Relaxed structures: P-3m1 Ta2C(0001) on P63/mmc Ti2AlN(0001)

1 cell of Ta2C(0001) on 1 of Ti2AlN(0001), with [2-1-10] along [11-20]; the film is strained by −4.1% and −4.1% in the plane and +3.0% along its normal. The learned potential PET-MAD placed the film on the substrate, for up to three pairs of terminations. DFT then relaxed up to 6 Å on each side of the interface, with the rest of the substrate held and the rest of the film rigid, and the same atoms of each slab alone.

The interface (2 Al, 3 C, 2 N, 6 Ta and 4 Ti atoms), relaxed in r2SCAN+rVV10:
17
Lattice="2.9751 0 0 -1.4876 2.5765 0 0 0 40.32" pbc="T T F"
Al 0.001 1.715 6.926
Ti 1.487 0.858 9.154
N 2.974 0.001 10.325
Ti -0.001 1.718 11.487
Al 1.488 0.859 13.693
Ti 0.007 1.714 15.907
N -1.476 2.57 17.079
Ti 1.503 0.851 18.253
Ta 0.005 1.718 20.677
C -1.478 2.574 21.97
Ta 1.503 0.854 23.259
Ta -0.009 1.725 25.738
C 2.966 0.007 27.039
Ta 1.478 0.866 28.339
Ta -0.005 1.729 30.807
C -0.005 0.012 32.119
Ta 1.479 0.871 33.425

The strained slab of P-3m1 Ta2C(0001) alone (3 C and 6 Ta atoms), relaxed in r2SCAN+rVV10:
9
Lattice="2.9751 0 0 -1.4876 2.5765 0 0 0 25.92" pbc="T T F"
Ta 0.038 1.711 6.627
C -1.442 2.566 7.896
Ta 1.54 0.844 9.175
Ta 0.028 1.718 11.659
C -1.46 2.576 12.961
Ta 1.515 0.858 14.261
Ta 0.032 1.722 16.728
C 0.031 0.005 18.041
Ta 1.516 0.864 19.347

The interface (2 Al, 3 C, 2 N, 6 Ta and 4 Ti atoms), relaxed in r2SCAN+rVV10:
17
Lattice="2.9751 0 0 -1.4876 2.5765 0 0 0 40.32" pbc="T T F"
Ti 0.001 1.714 7.02
N 0 0.001 8.177
Ti 1.489 0.857 9.33
Al 0 1.718 11.55
Ti 1.487 0.859 13.771
N 0 0 14.936
Ti 0.001 1.718 16.107
Al 1.492 0.857 18.328
Ta 0.005 1.716 20.601
C -1.475 2.57 21.897
Ta 1.511 0.846 23.174
Ta -0.007 1.723 25.652
C 2.968 0.005 26.954
Ta 1.481 0.864 28.254
Ta -0.003 1.727 30.721
C -0.003 0.01 32.034
Ta 1.482 0.869 33.34
